Relaxed structures: Sr2CaPt7Si2

One point defect at a time was put into Sr2CaPt7Si2: Si vacancy; Sr vacancy; Pt vacancy (site 2 of 3). The perfect cell has 36 atoms. Its lattice was held, and the atoms relaxed.

A neutral Si vacancy in Sr2CaPt7Si2 (C2/m), 36-atom cell, relaxed in r2SCAN:
35
Lattice="0 3.2481 -8.2294 0 -9.7131 0.0122 -8.4202 4.8565 -0.0061" pbc="T T T"
Si -2.714 -4.79 -8.183
Si 0 -0.129 -8.179
Si -5.706 0.067 -8.189
Pt -4.219 -4.027 -6.467
Pt -5.616 -1.609 -6.476
Pt -4.201 0.829 -6.473
Pt -1.412 0.82 -6.494
Pt -2.804 3.247 -6.482
Pt -7.008 5.676 -6.5
Pt -1.338 -4.001 -6.436
Pt 0 -1.684 -6.408
Pt -7.082 0.856 -6.442
Sr 0 -6.479 -4.778
Sr -2.816 -1.608 -4.732
Sr -5.604 3.248 -4.738
Pt -5.612 -3.239 -4.104
Pt 0 -3.234 -4.075
Pt -2.808 1.618 -4.11
Sr -2.785 -4.847 -3.495
Sr -5.635 0.009 -3.501
Sr 0 -0.012 -3.506
Pt -5.634 -4.824 -1.752
Pt -7.078 -2.399 -1.756
Pt -4.248 -2.417 -1.756
Pt -2.786 0.032 -1.758
Pt -4.173 2.439 -1.762
Pt -1.343 -7.255 -1.75
Pt 0 -4.937 -1.746
Pt -1.39 -2.466 -1.728
Pt -7.031 2.391 -1.734
Ca 0 -9.608 -0.013
Si -5.601 -6.459 -0.038
Ca -2.719 -4.908 0.004
Si -2.819 -1.603 -0.044
Ca -5.701 -0.051 -0.002

A neutral Si vacancy in Sr2CaPt7Si2 (C2/m), 36-atom cell, relaxed in PBEsol:
35
Lattice="0 3.2192 -8.1985 0 -9.63 0.0108 -8.3483 4.815 -0.0054" pbc="T T T"
Si -2.711 -4.76 -8.159
Si 0 -0.104 -8.158
Si -5.637 0.055 -8.164
Pt -4.184 -3.996 -6.415
Pt -1.33 -3.971 -6.412
Pt 0 -1.667 -6.387
Pt -5.567 -1.597 -6.424
Pt -7.018 0.844 -6.418
Pt -4.164 0.819 -6.42
Pt -1.397 0.813 -6.441
Pt -2.781 3.218 -6.43
Pt -6.951 5.628 -6.447
Sr 0 -6.419 -4.752
Sr -2.787 -1.598 -4.718
Sr -5.562 3.217 -4.723
Pt -5.572 -3.207 -4.083
Pt 0 -3.215 -4.071
Pt -2.777 1.608 -4.089
Sr -2.763 -4.807 -3.482
Sr -5.585 0.008 -3.487
Sr 0 -0.012 -3.491
Pt -1.335 -7.194 -1.753
Pt 0 -4.888 -1.754
Pt -5.583 -4.788 -1.768
Pt -7.013 -2.379 -1.759
Pt -4.204 -2.4 -1.773
Pt -1.379 -2.437 -1.751
Pt -2.766 0.027 -1.774
Pt -6.969 2.378 -1.756
Pt -4.145 2.415 -1.778
Ca 0 -9.521 -0.011
Si -5.555 -6.406 -0.029
Ca -2.691 -4.868 0.002
Si -2.793 -1.591 -0.034
Ca -5.657 -0.053 -0.003

A neutral Sr vacancy in Sr2CaPt7Si2 (C2/m), 36-atom cell, relaxed in r2SCAN:
35
Lattice="0 3.2481 -8.2294 0 -9.7131 0.0122 -8.4202 4.8565 -0.0061" pbc="T T T"
Si -5.602 -0.016 -8.187
Si 0 0.047 -8.18
Si -2.818 4.84 -8.193
Ca 0 -6.461 -7.786
Pt -4.217 -4.035 -6.461
Pt -1.397 -3.993 -6.47
Pt -5.578 -1.64 -6.465
Pt 0 -1.595 -6.452
Pt -4.203 0.821 -6.467
Pt -1.445 0.821 -6.463
Pt -7.023 0.864 -6.476
Pt -2.842 3.216 -6.471
Pt -6.975 5.677 -6.469
Sr -2.81 -1.613 -4.691
Sr -5.611 3.244 -4.698
Pt -5.518 -3.302 -4.117
Pt 0 -3.096 -4.119
Pt -2.903 1.554 -4.123
Sr -2.489 -5.035 -3.628
Sr -5.931 -0.178 -3.634
Sr 0 0.305 -3.534
Pt -5.573 -4.846 -1.784
Pt -4.204 -2.467 -1.785
Pt -1.376 -2.411 -1.779
Pt -2.847 0.011 -1.79
Pt -7.044 2.446 -1.785
Pt -4.216 2.39 -1.791
Pt -1.433 -7.294 -1.702
Pt 0 -4.823 -1.719
Pt -6.987 -2.437 -1.709
Si -2.806 -1.615 -0.062
Si -5.614 3.242 -0.068
Si 0 -6.452 -0.023
Ca -2.816 -4.851 -0.039
Ca -5.605 0.006 -0.045

A neutral Sr vacancy in Sr2CaPt7Si2 (C2/m), 36-atom cell, relaxed in PBEsol:
35
Lattice="0 3.2192 -8.1985 0 -9.63 0.0108 -8.3483 4.815 -0.0054" pbc="T T T"
Si -5.559 -0.017 -8.164
Si 0 0.04 -8.158
Si -2.789 4.798 -8.17
Ca 0 -6.409 -7.782
Pt -4.179 -4.001 -6.419
Pt -1.383 -3.967 -6.422
Pt -5.538 -1.623 -6.416
Pt 0 -1.585 -6.411
Pt -6.965 0.848 -6.428
Pt -4.169 0.814 -6.424
Pt -1.426 0.814 -6.416
Pt -2.81 3.192 -6.421
Pt -6.922 5.629 -6.422
Sr -2.784 -1.599 -4.682
Sr -5.564 3.216 -4.687
Pt -5.484 -3.263 -4.102
Pt 0 -3.092 -4.104
Pt -2.864 1.552 -4.108
Sr -2.503 -4.972 -3.599
Sr -5.845 -0.157 -3.604
Sr 0 0.273 -3.516
Pt -5.528 -4.807 -1.799
Pt -4.168 -2.442 -1.796
Pt -1.368 -2.391 -1.792
Pt -2.82 0.008 -1.804
Pt -6.98 2.424 -1.797
Pt -4.181 2.373 -1.801
Pt -1.418 -7.231 -1.729
Pt 0 -4.786 -1.743
Pt -6.93 -2.416 -1.734
Si -2.781 -1.599 -0.051
Si -5.567 3.216 -0.057
Si 0 -6.401 -0.022
Ca -2.79 -4.811 -0.033
Ca -5.558 0.004 -0.038

A neutral Pt vacancy (site 2 of 3) in Sr2CaPt7Si2 (C2/m), 36-atom cell, relaxed in r2SCAN:
35
Lattice="0 3.2481 -8.2294 0 -9.7131 0.0122 -8.4202 4.8565 -0.0061" pbc="T T T"
Si -2.791 -4.849 -8.177
Si -8.413 4.841 -8.185
Si -5.656 0.034 -8.105
Pt -1.34 -4.025 -6.475
Pt -5.617 -1.616 -6.464
Pt -4.185 0.816 -6.48
Pt -8.4 3.192 -6.463
Pt -2.795 3.232 -6.454
Pt -7.006 5.683 -6.453
Pt -4.254 -4.083 -6.445
Pt -1.376 0.87 -6.437
Sr -5.643 3.216 -4.753
Sr -8.415 -1.564 -4.743
Sr -2.823 -1.617 -4.725
Pt -5.65 -3.201 -4.101
Pt -0.067 -3.182 -4.136
Pt -2.821 1.599 -4.121
Sr -2.83 -4.87 -3.494
Sr -5.619 -0.007 -3.503
Sr -8.409 4.892 -3.493
Pt -1.418 -7.271 -1.768
Pt -5.59 -4.844 -1.767
Pt -0.013 -4.848 -1.794
Pt -4.201 -2.458 -1.773
Pt -1.387 -2.44 -1.752
Pt -2.8 0.017 -1.784
Pt -7.035 2.411 -1.786
Pt -4.207 2.408 -1.77
Pt -6.964 -2.437 -1.671
Ca -2.811 -4.859 -0.016
Si -8.389 -1.618 -0.011
Si -2.799 -1.607 -0.046
Ca -5.598 0.013 -0.031
Ca -0.005 -0.007 -0.023
Si -5.629 3.242 -0.049

A neutral Pt vacancy (site 2 of 3) in Sr2CaPt7Si2 (C2/m), 36-atom cell, relaxed in PBEsol:
35
Lattice="0 3.2192 -8.1985 0 -9.63 0.0108 -8.3483 4.815 -0.0054" pbc="T T T"
Si -2.767 -4.806 -8.155
Si -8.311 1.607 -8.196
Si -8.338 4.796 -8.162
Si -5.623 0.039 -8.078
Pt -4.212 -4.048 -6.397
Pt -1.336 -3.99 -6.424
Pt -5.562 -1.603 -6.42
Pt -4.149 0.802 -6.435
Pt -1.362 0.859 -6.396
Pt -8.332 3.167 -6.414
Pt -2.771 3.204 -6.411
Pt -6.944 5.631 -6.411
Sr -8.34 -1.552 -4.728
Sr -2.798 -1.603 -4.706
Sr -5.594 3.188 -4.738
Pt -5.597 -3.177 -4.087
Pt -0.067 -3.159 -4.117
Pt -2.795 1.589 -4.105
Sr -2.805 -4.826 -3.477
Sr -5.569 -0.007 -3.491
Sr -8.337 4.848 -3.479
Pt -1.402 -7.21 -1.78
Pt -5.548 -4.801 -1.776
Pt -0.011 -4.81 -1.803
Pt -4.171 -2.433 -1.78
Pt -1.377 -2.42 -1.764
Pt -2.777 0.016 -1.797
Pt -6.971 2.392 -1.801
Pt -4.171 2.392 -1.788
Pt -6.912 -2.414 -1.703
Ca -2.788 -4.815 -0.012
Si -2.776 -1.593 -0.039
Ca -5.546 0.017 -0.037
Ca -0.009 -0.015 -0.028
Si -5.578 3.212 -0.043
